Relaxed structures: Pd(111) on Ga2O3(010) (β-gallia structure)

The metal film is strained to fit the substrate, and the learned potential PET-MAD placed it. DFT then relaxed the substrate's upper half and the film's two nearest planes, with the rest of the film rigid.

The substrate's slab alone (48 Ga and 72 O atoms), relaxed in r2SCAN+rVV10:
120
Lattice="-1.3679 5.6304 0 -23.0365 -5.6304 0 0 0 27.4486" pbc="T T F"
O -24.006 -1.414 5.524
O -11.804 -1.414 5.524
O -20.525 -0.578 5.501
O -8.323 -0.578 5.501
O -16.081 0.574 5.5
O -3.879 0.575 5.5
O -12.6 1.412 5.524
O -0.398 1.412 5.524
O -19.581 -3.049 5.566
O -15.657 -2.587 5.566
O -8.747 2.581 5.566
O -4.823 3.044 5.566
Ga -18.702 -4.513 5.842
Ga -16.534 -1.121 5.843
Ga -22.324 -0.947 5.85
Ga -10.122 -0.947 5.85
Ga -14.282 0.945 5.849
Ga -2.08 0.945 5.849
Ga -7.867 1.117 5.842
Ga -5.7 4.509 5.843
Ga -22.439 -3.985 7.02
Ga -12.8 -1.646 7.02
Ga -11.604 1.645 7.02
Ga -1.965 3.984 7.02
Ga -15.487 -3.667 7.068
Ga -19.751 -1.966 7.067
O -17.896 -1.298 7.073
O -5.693 -1.298 7.073
O -18.71 1.295 7.074
O -6.508 1.295 7.074
Ga -4.653 1.963 7.068
Ga -8.916 3.665 7.067
O -21.756 -2.232 7.177
O -9.554 -2.232 7.177
O -14.159 -0.401 7.186
O -1.957 -0.401 7.186
O -22.448 0.399 7.186
O -10.246 0.399 7.186
O -14.849 2.23 7.177
O -2.647 2.23 7.177
O -23.347 -4.171 8.649
O -19.561 -3.133 8.649
O -15.678 -2.498 8.649
O -11.892 -1.46 8.649
Ga -16.916 -1.15 8.649
Ga -4.714 -1.149 8.649
Ga -22.253 -0.875 8.649
Ga -10.05 -0.875 8.649
O -20.263 -0.622 8.649
O -8.061 -0.622 8.649
O -16.343 0.622 8.649
O -4.141 0.622 8.649
Ga -14.354 0.874 8.649
Ga -2.152 0.874 8.649
Ga -19.691 1.15 8.649
Ga -7.489 1.15 8.649
O -12.513 1.46 8.649
O -8.727 2.498 8.649
O -4.843 3.133 8.649
O -1.057 4.171 8.649
Ga -22.348 -3.972 10.142
Ga -15.464 -3.692 10.11
Ga -19.775 -1.939 10.109
Ga -12.889 -1.661 10.142
Ga -11.514 1.659 10.142
Ga -4.63 1.939 10.11
Ga -8.941 3.692 10.109
Ga -2.055 3.969 10.142
O -21.763 -2.199 10.19
O -9.561 -2.199 10.19
O -17.939 -1.361 10.161
O -5.736 -1.361 10.161
O -14.079 -0.27 10.191
O -1.877 -0.27 10.191
O -22.528 0.269 10.191
O -10.326 0.269 10.191
O -18.669 1.36 10.161
O -6.466 1.36 10.161
O -14.844 2.198 10.19
O -2.642 2.198 10.19
O -19.576 -3.212 11.593
O -15.664 -2.42 11.594
O -20.268 -0.577 11.609
O -8.066 -0.577 11.609
O -16.339 0.575 11.61
O -4.137 0.575 11.61
O -8.741 2.419 11.593
O -4.829 3.21 11.594
O -23.309 -4.104 11.739
O -11.931 -1.528 11.741
O -12.474 1.526 11.739
O -1.097 4.102 11.741
Ga -17.015 -1.172 11.786
Ga -4.813 -1.172 11.786
Ga -22.278 -0.876 11.776
Ga -10.076 -0.876 11.776
Ga -14.329 0.873 11.776
Ga -2.127 0.873 11.775
Ga -19.592 1.171 11.786
Ga -7.39 1.171 11.786
Ga -15.546 -3.769 12.923
Ga -19.693 -1.863 12.923
Ga -4.712 1.861 12.923
Ga -8.859 3.767 12.923
Ga -21.94 -3.932 12.951
Ga -13.301 -1.701 12.951
Ga -11.105 1.698 12.951
Ga -2.467 3.93 12.951
O -21.495 -2.228 13.281
O -9.293 -2.228 13.281
O -18.015 -1.404 13.276
O -5.813 -1.404 13.276
O -14.177 -0.241 13.257
O -1.974 -0.242 13.257
O -22.43 0.24 13.257
O -10.228 0.24 13.257
O -18.593 1.404 13.276
O -6.391 1.404 13.276
O -15.113 2.227 13.282
O -2.911 2.227 13.282

The strained film alone (80 Pd atoms), relaxed in r2SCAN+rVV10:
80
Lattice="-1.3679 5.6304 0 -23.0365 -5.6304 0 0 0 27.4486" pbc="T T F"
Pd -18.836 -3.79 15.636
Pd -21.482 -2.946 15.636
Pd -14.229 -2.664 15.636
Pd -16.874 -1.819 15.636
Pd -9.621 -1.538 15.636
Pd -19.52 -0.975 15.636
Pd -12.267 -0.693 15.636
Pd -5.014 -0.412 15.636
Pd -22.166 -0.13 15.636
Pd -14.912 0.151 15.636
Pd -7.66 0.433 15.636
Pd -0.407 0.714 15.636
Pd -17.558 0.996 15.636
Pd -10.305 1.277 15.636
Pd -3.052 1.559 15.636
Pd -12.951 2.122 15.636
Pd -5.698 2.403 15.636
Pd -8.344 3.248 15.636
Pd -1.091 3.529 15.636
Pd -3.736 4.374 15.636
Pd -21.83 -4.52 17.842
Pd -17.223 -3.394 17.842
Pd -19.869 -2.55 17.842
Pd -12.616 -2.268 17.842
Pd -22.514 -1.705 17.842
Pd -15.261 -1.424 17.842
Pd -8.008 -1.142 17.842
Pd -17.907 -0.579 17.842
Pd -10.654 -0.298 17.842
Pd -3.401 -0.016 17.842
Pd -20.552 0.265 17.842
Pd -13.3 0.547 17.842
Pd -6.047 0.828 17.842
Pd -15.945 1.392 17.842
Pd -8.692 1.673 17.842
Pd -1.439 1.955 17.842
Pd -11.338 2.518 17.842
Pd -4.085 2.799 17.842
Pd -6.731 3.644 17.842
Pd -2.123 4.77 17.842
Pd -20.224 -4.126 20.016
Pd -22.87 -3.281 20.016
Pd -15.617 -3 20.016
Pd -18.263 -2.155 20.016
Pd -11.01 -1.874 20.016
Pd -20.908 -1.311 20.016
Pd -13.655 -1.029 20.016
Pd -6.402 -0.748 20.016
Pd -23.554 -0.466 20.016
Pd -16.301 -0.185 20.016
Pd -9.048 0.097 20.016
Pd -1.795 0.378 20.016
Pd -18.947 0.66 20.016
Pd -11.694 0.941 20.016
Pd -4.441 1.223 20.016
Pd -14.339 1.786 20.016
Pd -7.086 2.067 20.016
Pd -9.732 2.912 20.016
Pd -2.479 3.193 20.016
Pd -5.125 4.038 20.016
Pd -18.688 -3.751 22.263
Pd -21.334 -2.906 22.263
Pd -14.081 -2.625 22.263
Pd -16.727 -1.78 22.263
Pd -9.474 -1.499 22.263
Pd -19.372 -0.936 22.263
Pd -12.119 -0.654 22.263
Pd -4.867 -0.373 22.263
Pd -22.018 -0.091 22.263
Pd -14.765 0.19 22.263
Pd -7.512 0.472 22.263
Pd -0.259 0.753 22.263
Pd -17.411 1.035 22.263
Pd -10.158 1.317 22.263
Pd -2.905 1.598 22.263
Pd -12.803 2.161 22.263
Pd -5.55 2.443 22.263
Pd -8.196 3.287 22.263
Pd -0.943 3.569 22.263
Pd -3.589 4.413 22.263
